Relaxed structures: amorphous Ca38Si32Al30 oxide

A learned potential made each cell by melting and quenching, and DFT then relaxed it at 0 K.

A cell of the glass, with its volume free (Al12Ca15O59Si13), relaxed in r2SCAN+rVV10:
99
Lattice="10.893 0 0 0 10.893 0 0 0 10.893" pbc="T T T"
O 5.101 2.146 0.013
Si 0.88 6.581 0.079
Al 7.885 0 0.167
O 2.14 0.999 0.221
O 5.299 7.828 0.274
O 10.594 5.468 0.372
Ca 8.622 7.081 0.483
O 0.19 7.949 0.649
Al 10.548 9.588 0.625
O 10.56 1.801 0.841
O 2.301 6.363 0.809
O 8.813 9.595 0.918
O 7.79 1.493 1.065
Ca 6.847 3.718 1.135
Si 1.009 1.096 1.378
O 3.562 3.84 1.608
O 6.817 6.086 1.612
Si 5.606 7.156 1.725
O 0.635 10.393 1.816
Al 9.225 2.098 1.945
Ca 2.387 8.52 1.858
O 9.009 3.851 2.096
Al 10.31 5.095 2.147
O 4.059 9.971 2.147
Al 2.868 5.368 2.262
O 4.211 6.652 2.347
Ca 3.882 1.363 2.435
O 9.397 6.532 2.621
O 1.594 1.699 2.748
O 1.089 5.069 2.691
O 6.187 8.392 2.713
O 5.901 3.843 3.241
Si 5.098 9.512 3.302
Ca 8.023 10.331 3.336
O 9.362 1.16 3.367
Ca 7.786 5.23 3.713
O 5.896 10.778 3.833
O 3.377 4.995 4.045
O 1.693 8.021 4.048
Ca 1.426 3.46 4.155
Si 4.59 3.875 4.159
Ca 0.221 0.224 4.275
O 3.765 2.506 4.408
Ca 10.502 7.316 4.372
O 4.255 8.625 4.443
O 9.934 4.666 4.596
O 2.358 10.478 4.792
Si 2.689 8.936 4.918
O 9.486 9.424 4.876
O 0.862 1.915 5.726
O 5.22 4.439 5.656
Ca 4.052 6.494 5.754
Si 9.642 5.08 6.116
Ca 2.984 1.156 6.152
O 5.828 1.975 6.224
O 8.152 5.726 6.294
Al 8.642 9.637 6.415
O 2.778 8.366 6.468
O 7.621 0.194 6.618
O 10.716 6.225 6.559
Si 5.262 3.344 6.846
O 7.605 8.363 6.832
O 4.775 10.559 6.82
Si 6.105 0.547 6.98
Al 0.168 2.611 7.108
O 9.647 3.726 7.111
O 3.765 3.001 7.436
O 3.365 5.556 7.638
Al 3.619 9.472 7.644
O 9.99 9.88 7.581
Al 7.917 6.933 7.693
O 1.252 3.806 7.754
Ca 0.404 7.974 7.888
O 6.258 3.779 8.023
Si 2.762 4.162 8.138
O 2.186 10.423 8.092
O 10.463 1.522 8.323
Ca 8.193 2.357 8.437
O 6.168 1.127 8.586
O 6.54 6.31 8.618
O 4.504 8.489 8.735
Si 10.098 0.024 8.813
O 9.213 6.976 8.912
Ca 10.328 5.037 9.039
Si 6.543 4.856 9.251
O 1.195 6.568 9.397
O 8.657 0.28 9.519
O 4.049 0.044 9.67
O 2.86 4.008 9.73
Ca 3.708 6.601 9.691
O 7.92 4.234 9.86
O 0.224 10.253 9.937
Al 2.222 10.591 9.88
Si 5.373 0.85 9.986
O 5.342 4.74 10.357
Al 4.587 9.227 10.363
O 2.782 9.071 10.642
O 6.168 10.502 10.74
Al 4.051 3.601 10.881

A cell of the glass, with its volume free (Al12Ca16O60Si13), relaxed in r2SCAN+rVV10:
101
Lattice="10.9981 0 0 0 10.9981 0 0 0 10.9981" pbc="T T T"
O 4.594 6.784 0.021
O 0.485 10.084 0.019
O 3.065 0.337 0.073
Ca 2.916 9.112 0.309
O 7.206 8.004 0.392
Al 10.301 0.173 0.66
O 8.704 5.649 0.922
Al 8.768 7.376 0.934
Si 9.185 4.118 1
Ca 6.982 10.396 0.978
O 0.107 1.646 1.06
Al 5.66 7.616 1.177
O 3.994 4.481 1.395
Ca 3.592 2.036 1.6
O 5.171 9.251 1.56
O 8.091 3.167 1.709
O 10.569 4.105 1.923
O 9.385 10.518 2.047
Ca 6.18 4.235 2.09
Si 0.359 2.692 2.259
O 5.984 6.435 2.393
O 2.988 8.454 2.402
O 9.365 7.878 2.55
O 1.883 2.918 2.649
O 6.62 0.404 2.847
Si 9.801 9.338 3.113
Ca 8.39 1.589 3.249
O 5.163 2.557 3.154
Al 4.336 9.335 3.212
O 0.401 9.383 3.449
O 4.077 0.157 3.488
O 10.645 1.998 3.567
Ca 2.898 4.822 3.603
Al 1.773 8.199 3.581
Si 5.449 1.073 3.753
O 1.357 6.566 3.847
Al 5.985 6.814 4.075
Ca 10.282 6.081 4.22
O 5.547 8.501 4.248
Ca 1.473 0.447 4.484
O 8.94 9.727 4.461
O 2.826 9.174 4.707
O 4.755 5.748 4.84
O 7.561 6.346 4.774
O 8.62 3.569 4.974
Al 10.182 2.697 5.166
O 0.292 4.22 5.236
O 5.883 1.137 5.323
O 9.129 1.189 5.442
O 2.884 3.149 5.418
Al 7.81 4.927 5.765
Si 9.282 10.618 5.807
O 0.612 1.981 6.087
Si 1.452 3.412 6.077
O 10.151 7.541 6.229
O 10.835 10.285 6.2
Ca 6.755 8.63 6.271
Si 2.948 9.458 6.292
O 6.297 4.303 6.4
Si 5.091 5.469 6.45
O 2.457 10.985 6.522
Ca 4.108 1.535 6.609
Ca 7.398 2.065 6.762
O 4.493 9.409 6.843
O 8.208 10.311 6.948
O 1.916 8.395 6.971
Al 0.201 8.735 7.001
O 9.009 5.204 7.053
O 5.793 6.777 7.099
O 3.751 5.218 7.317
Si 9.57 6.671 7.528
O 1.57 3.926 7.62
Ca 0.771 0.756 8.058
O 4.79 2.996 8.153
O 8.351 7.491 8.183
O 9.95 1.989 8.355
Al 3.215 3.813 8.389
O 10.895 6.404 8.415
Si 4.743 9.574 8.497
Ca 2.351 6.793 8.643
O 4.487 0.19 8.73
Ca 10.593 4.182 8.652
O 10.87 9.289 8.656
O 6.273 9.215 8.789
O 2.627 2.02 8.997
O 7.302 2.326 9.072
Ca 8.484 9.557 9.06
Ca 6.416 6.875 9.24
O 3.686 8.654 9.22
Al 5.817 3.04 9.544
Al 8.881 2.009 9.715
Si 3.712 1.131 9.854
O 3.117 4.834 9.866
Si 0.152 8.696 10.205
O 5.755 4.617 10.374
O 1.366 7.709 10.422
O 9.458 3.513 10.514
O 8.887 0.458 10.6
O 4.882 2.013 10.636
O 9.69 8.228 10.723
Si 4.27 5.171 10.966

A cell of the glass, with its volume free (Al12Ca15O59Si13), relaxed in r2SCAN+rVV10:
99
Lattice="11.0467 0 0 0 11.0467 0 0 0 11.0467" pbc="T T T"
Si 9.626 10.258 0.212
O 6.3 8.021 0.41
Ca 6.394 4.021 0.608
O 3.521 6.39 0.607
Si 2.781 4.989 0.849
O 3.437 9.281 0.918
O 9.026 0.401 1.039
O 8.714 3.827 1.129
O 10.781 9.434 1.145
O 2.653 0.646 1.452
O 3.742 3.867 1.576
O 5.272 0.052 1.901
O 6.779 5.725 1.948
Si 3.757 10.576 1.887
O 1.636 5.412 1.965
O 5.841 2.619 2.325
Ca 2.712 7.634 2.412
Ca 7 8.008 2.494
Al 9.339 0.937 2.659
Al 9.247 3.94 2.797
Si 10.515 9.328 2.82
O 10.112 2.446 2.924
Al 6.184 1.056 3.058
Al 4.456 3.371 3.13
O 9.043 8.759 3.106
O 10.034 5.452 3.179
O 7.829 0.648 3.415
Al 0.678 5.209 3.398
O 3.416 10.024 3.397
O 10.566 10.872 3.359
Si 6.742 5.29 3.465
O 0.706 8.491 3.509
Ca 1.212 1.742 3.681
O 7.873 4.163 3.937
O 5.292 4.707 3.951
O 6.029 9.419 4.107
O 3.3 2.77 4.282
O 3.957 7.717 4.291
O 0.807 3.804 4.401
O 6.997 6.575 4.423
Si 4.458 9.25 4.439
O 5.667 1.419 4.729
O 1.156 6.205 4.852
Ca 8.147 10.041 4.851
Al 0.701 7.869 5.203
Ca 9.062 6.055 5.27
Ca 4.964 6.294 5.612
O 0.896 1.227 5.824
Ca 6.626 3.356 5.76
O 10.092 8.138 5.835
Al 0.932 4.662 5.908
O 4.139 10.008 5.855
Al 5.023 0.505 6.037
Al 3.427 2.987 6.046
O 9.146 0.897 6.298
O 4.678 4.176 6.518
O 1.702 8.349 6.572
Si 10.708 0.923 6.767
O 6.455 10.847 6.819
O 3.801 1.441 6.851
O 2.112 3.842 6.922
O 10.614 5.064 6.898
O 6.169 7.761 7.05
Ca 2.329 10.686 7.128
O 7.582 5.567 7.233
Al 10.1 9.046 7.371
O 0.02 10.482 7.351
Al 7.895 0.636 7.55
O 8.439 9.627 7.528
O 7.049 2.296 7.583
Al 6.687 9.314 7.637
Si 6.657 6.562 8.098
O 10.717 1.86 8.161
Si 1.575 7.821 8.154
O 2.106 6.327 8.422
Ca 3.808 4.676 8.526
Ca 9.531 6.135 8.502
O 10.973 7.955 8.477
Ca 0.833 4.196 8.83
O 5.371 6.111 8.933
O 2.402 8.957 9.013
Si 6.976 2.251 9.22
O 7.688 7.287 9.211
O 7.739 0.801 9.322
O 6.16 9.344 9.292
Si 0.082 1.305 9.649
O 1.686 1.163 9.741
O 5.542 2.608 9.908
O 7.993 3.4 9.853
O 10.163 4.885 10.119
O 10.572 10.851 10.051
Ca 4.294 7.903 10.249
Si 7.187 8.515 10.257
O 2.438 4.179 10.505
O 10.489 2.418 10.638
Si 9.377 3.635 10.725
O 8.603 9.172 10.682
Ca 1.671 10.138 10.834
Ca 3.494 2.119 10.991

A cell of the glass, with its volume free (Al12Ca15O59Si13), relaxed in r2SCAN+rVV10:
99
Lattice="10.944 0 0 0 10.944 0 0 0 10.944" pbc="T T T"
O 5.398 3.01 0.027
Al 10.677 7.945 0.026
O 1.328 7.307 0.144
O 0.66 1.196 0.209
Si 6.975 3.187 0.213
O 3.785 6.637 0.204
O 8.16 9.223 0.163
Ca 9.424 0.21 0.312
O 7.95 1.945 0.254
Ca 9.454 4.941 0.596
O 5.676 8.82 0.71
Al 4.388 1.678 0.901
O 0.114 3.573 1.362
O 5.758 0.757 1.475
Al 4.731 7.421 1.475
O 10.26 8.355 1.646
O 3.437 2.914 1.816
O 7.232 3.854 1.763
O 3.508 0.009 1.893
O 5.577 5.938 1.97
O 8.268 6.273 2.116
Al 5.309 10.09 2.078
Si 7.02 5.358 2.411
Ca 8.199 8.559 2.425
O 1.925 9.05 2.42
O 9.41 0.34 2.596
Ca 7.382 1.444 2.769
O 4.594 8.569 2.792
Ca 1.48 2.761 2.907
Al 0.453 8.333 2.91
O 1.161 0.524 3.068
Si 2.489 10.421 3.053
Ca 4.323 4.378 3.312
O 6.682 10.148 3.278
O 3.168 6.364 3.602
Si 10.584 0.154 3.657
O 0.482 6.901 3.903
O 6.772 5.047 4.018
O 10.762 9.535 4.1
O 5.653 2.642 4.346
Si 1.834 6.198 4.453
O 8.219 2.915 4.645
O 1.615 4.536 4.559
O 3.029 10.361 4.576
Si 6.791 3.621 4.94
Ca 4.094 8.177 4.866
O 8.113 8.361 4.916
O 10.466 1.133 4.956
Al 7.058 9.793 4.973
O 2.512 2.266 5.378
O 7.863 0.27 5.613
Ca 4.661 0.916 5.712
Al 8.919 1.661 5.666
Si 2.432 3.788 5.817
O 3.868 4.488 5.913
Ca 7.293 6.57 5.9
Ca 10.288 8.268 5.887
O 5.589 9.72 5.933
O 2.032 6.813 5.974
Ca 1.517 0.403 6.325
O 6.517 4.324 6.363
O 5.195 6.879 6.508
Al 5.072 5.19 6.977
O 1.574 4.28 7.165
O 8.856 2.2 7.285
O 0.32 9.769 7.296
O 10.68 6.505 7.436
Al 1.415 6.081 7.473
O 3.356 0.188 7.697
Ca 7.368 0.17 7.926
Ca 4.576 8.981 7.909
O 5.591 1.36 7.974
O 0.718 1.787 7.964
O 7.896 6.078 8.111
O 9.148 8.621 8.131
O 3.482 2.811 8.367
Al 10.007 1.927 8.506
Al 1.769 3.039 8.468
Al 9.392 6.9 8.537
Si 4.129 1.307 8.632
Si 10.273 9.749 8.552
O 5.391 5.212 8.737
O 9.513 0.226 8.894
O 2.435 6.239 8.888
O 6.355 9.445 9.092
Si 6.835 5.71 9.299
O 3.098 8.718 9.618
O 10.113 3.014 9.89
O 0.005 9.406 10.002
O 1.657 3.542 10.134
O 3.826 0.993 10.231
O 7.459 4.5 10.238
O 9.76 6.687 10.199
O 6.726 7.045 10.213
Si 2.633 7.285 10.162
Ca 3.777 4.428 10.345
Si 6.801 8.698 10.43
Ca 2.148 10.441 10.733
Si 0.431 2.775 10.931

A cell of the glass, with its volume free (Al12Ca16O60Si13), relaxed in r2SCAN+rVV10:
101
Lattice="11.0748 0 0 0 11.0748 0 0 0 11.0748" pbc="T T T"
Al 6.722 10.874 0.102
O 8.53 3.877 0.398
O 5.324 3.823 0.468
O 8.407 10.925 0.549
Al 0.94 3.54 0.687
Al 5.315 7.095 0.659
Si 9.872 10.261 0.783
O 0.709 1.812 0.88
Ca 3.711 10.817 0.935
Si 5.696 2.355 1.039
Si 10.905 7.432 1.187
O 9.795 8.699 1.172
O 3.815 6.549 1.391
O 5.831 10.294 1.42
Ca 3.492 4.198 1.767
O 4.441 1.894 1.937
O 9.99 6.288 1.863
O 7.017 2.375 2.046
O 6.479 7.371 1.97
O 1.176 7.804 1.97
Al 8.232 3.681 2.099
Si 0.664 0.894 2.203
O 10.382 11.046 2.163
O 1.169 4.085 2.326
O 1.981 0.035 2.454
Al 2.794 7.489 2.499
O 7.441 5.018 2.825
O 3.508 9.072 2.794
Ca 8.222 0.626 3.039
O 9.743 3.626 3.045
Si 6.787 6.407 3.257
Ca 5.769 9.174 3.298
Si 0.228 3.398 3.45
O 0.462 1.792 3.555
Al 2.651 10.225 3.85
O 3.957 4.095 3.989
O 2.767 6.58 4.019
Ca 9.574 5.874 4.057
O 5.372 6.291 4.074
Ca 5.393 2.25 4.28
O 7.75 7.108 4.329
O 7.408 10.202 4.309
Si 3.941 5.579 4.584
O 3.959 0.153 4.672
O 7.825 2.08 4.665
O 0.641 4.068 4.871
O 1.595 9.638 5.09
O 4.757 8.893 5.466
Si 4.553 10.411 5.979
Al 7.475 10.378 6.008
Al 8.682 1.952 6.152
O 3.914 5.816 6.189
Ca 6.189 7.157 6.158
Ca 2.725 7.918 6.191
O 10.496 2.143 6.305
O 9.76 4.576 6.306
Ca 0.026 10.795 6.264
O 5.32 3.14 6.356
Si 0.024 3.657 6.358
O 5.918 0.049 6.517
O 8.796 0.255 6.654
O 7.663 8.893 6.943
O 7.118 5.174 6.966
Si 6.495 3.705 7.286
O 9.381 6.943 7.283
O 3.541 10.365 7.264
O 7.683 2.614 7.459
Ca 3.516 3.944 7.513
Al 8.792 5.35 7.51
O 1.081 3.9 7.567
Si 8.86 8.32 7.908
O 5.305 7.882 8.034
O 1.176 0.197 8.093
O 10.1 9.342 8.059
Si 2.775 0.175 8.427
O 3.344 1.704 8.399
Ca 5.643 1.281 8.527
O 2.374 7.62 8.513
O 5.752 3.705 8.76
Ca 9.098 0.132 9.068
Al 4.01 7.358 9.076
O 8.899 4.862 9.165
Al 6.313 8.654 9.229
Ca 0.944 2.182 9.293
O 8.017 8.03 9.323
O 3.936 5.609 9.385
O 9.663 2.221 9.492
Ca 0.911 9.113 9.454
O 6.677 10.37 9.478
Ca 1.49 5.652 9.62
O 2.932 10.557 9.876
Si 9.422 3.661 10.137
Al 5.352 4.781 10.075
O 4.933 8.265 10.453
O 10.925 4.158 10.561
O 10.761 10.579 10.589
O 6.323 6.079 10.697
O 0.131 7.176 10.676
O 6.024 1.396 10.836
O 2.344 3.828 10.833
Ca 8.517 6.405 11.017
